Relaxed surfaces of K2PdAs2 (Cmcm)

Miller indices refer to the conventional cell with roughly a = 6.5 Å, b = 14.5 Å, c = 6.0 Å. A slab's termination, or an adsorbate's site, needn't be the most stable one. Unless it was free, the lattice is the bulk crystal's, which may come from another functional.

A (010) slab (8 As, 8 K and 4 Pd atoms), relaxed in r2SCAN:
20
Lattice="5.9702 0 0 0 6.4718 0 0 0 28.5953" pbc="T T F"
K 4.478 0 7.799
As 1.493 1.205 9.014
As 1.493 5.267 9.014
K 4.478 3.236 9.631
Pd 0.005 0 10.665
Pd 2.981 0 10.665
K 1.493 3.236 11.83
As 4.478 1.201 12.298
As 4.478 5.271 12.298
K 1.493 0 13.646
K 4.478 3.236 14.95
As 1.493 2.035 16.297
As 1.493 4.437 16.297
K 4.478 0 16.765
Pd 2.99 3.236 17.93
Pd 5.966 3.236 17.93
K 1.493 0 18.964
As 4.478 2.031 19.581
As 4.478 4.441 19.581
K 1.493 3.236 20.796

A (110) slab (12 As, 12 K and 6 Pd atoms), relaxed in r2SCAN:
30
Lattice="5.9702 0 0 0 7.8415 0 0 0 32.2998" pbc="T T F"
K 1.493 0.723 7.917
As 1.493 3.898 8.5
K 4.478 5.252 8.809
As 4.478 0.816 9.561
Pd 0.003 2.746 10.216
Pd 2.982 2.746 10.216
As 1.493 4.668 10.764
K 1.493 0.019 11.434
As 4.478 1.596 11.857
K 4.478 5.038 12.673
K 1.493 2.941 13.696
As 1.493 6.344 14.401
K 4.478 0.163 14.892
As 4.478 3.375 15.693
Pd 0 5.341 16.15
Pd 2.985 5.341 16.15
As 1.493 7.307 16.607
K 1.493 2.678 17.408
As 4.478 4.338 17.899
K 4.478 7.742 18.604
K 1.493 5.644 19.627
As 1.493 1.246 20.443
K 4.478 2.822 20.866
As 4.478 6.015 21.536
Pd 2.988 0.096 22.084
Pd 5.967 0.096 22.084
As 1.493 2.025 22.739
K 1.493 5.431 23.491
As 4.478 6.785 23.799
K 4.478 2.118 24.383

A (100) slab (16 As, 16 K and 8 Pd atoms), relaxed in r2SCAN:
40
Lattice="5.9702 0 0 0 14.2854 0 0 0 27.6521" pbc="T T F"
As 1.493 1.481 7.946
As 4.478 12.805 7.946
K 4.478 2.646 8.429
K 1.493 11.639 8.429
K 1.493 5.249 9.247
K 4.478 9.037 9.247
Pd 0 0 9.269
Pd 2.985 0 9.269
As 1.493 1.746 10.353
As 4.478 12.539 10.353
As 4.478 5.533 10.647
As 1.493 8.752 10.647
Pd 0 7.143 11.879
Pd 2.985 7.143 11.879
K 4.478 1.159 12.143
K 1.493 13.126 12.143
K 1.493 4.178 12.446
K 4.478 10.107 12.446
As 4.478 5.55 13.071
As 1.493 8.735 13.071
As 1.493 1.592 14.582
As 4.478 12.693 14.582
K 4.478 2.965 15.206
K 1.493 11.321 15.206
K 1.493 5.983 15.51
K 4.478 8.302 15.51
Pd 0 0 15.773
Pd 2.985 0 15.773
As 1.493 1.61 17.005
As 4.478 12.676 17.005
As 4.478 5.396 17.299
As 1.493 8.889 17.299
K 4.478 1.894 18.405
Pd 0 7.143 18.383
Pd 2.985 7.143 18.383
K 1.493 12.391 18.405
K 1.493 4.496 19.223
K 4.478 9.789 19.223
As 4.478 5.662 19.706
As 1.493 8.623 19.706

A (010) slab (12 As, 12 K and 6 Pd atoms), relaxed in r2SCAN with the first 12 atoms held:
30
Lattice="5.9702 0 0 0 6.4718 0 0 0 35.738" pbc="T T F"
K 1.493 0 13.673
K 4.478 3.236 14.923
As 1.493 2.044 16.283
As 1.493 4.428 16.283
K 4.478 0 16.724
Pd 0 3.236 17.869
Pd 2.985 3.236 17.869
K 1.493 0 19.014
As 4.478 2.044 19.455
As 4.478 4.428 19.455
K 1.493 3.236 20.815
K 4.478 0 22.065
K 4.478 0 7.799
As 1.493 1.205 9.014
As 1.493 5.267 9.014
K 4.478 3.236 9.631
Pd 0.005 0 10.665
Pd 2.981 0 10.665
K 1.493 3.236 11.83
As 4.478 1.201 12.298
As 4.478 5.271 12.298
As 1.493 1.201 23.44
As 1.493 5.271 23.44
K 4.478 3.236 23.908
Pd 2.99 0 25.073
Pd 5.966 0 25.073
K 1.493 3.236 26.107
As 4.478 1.205 26.724
As 4.478 5.267 26.724
K 1.493 0 27.939
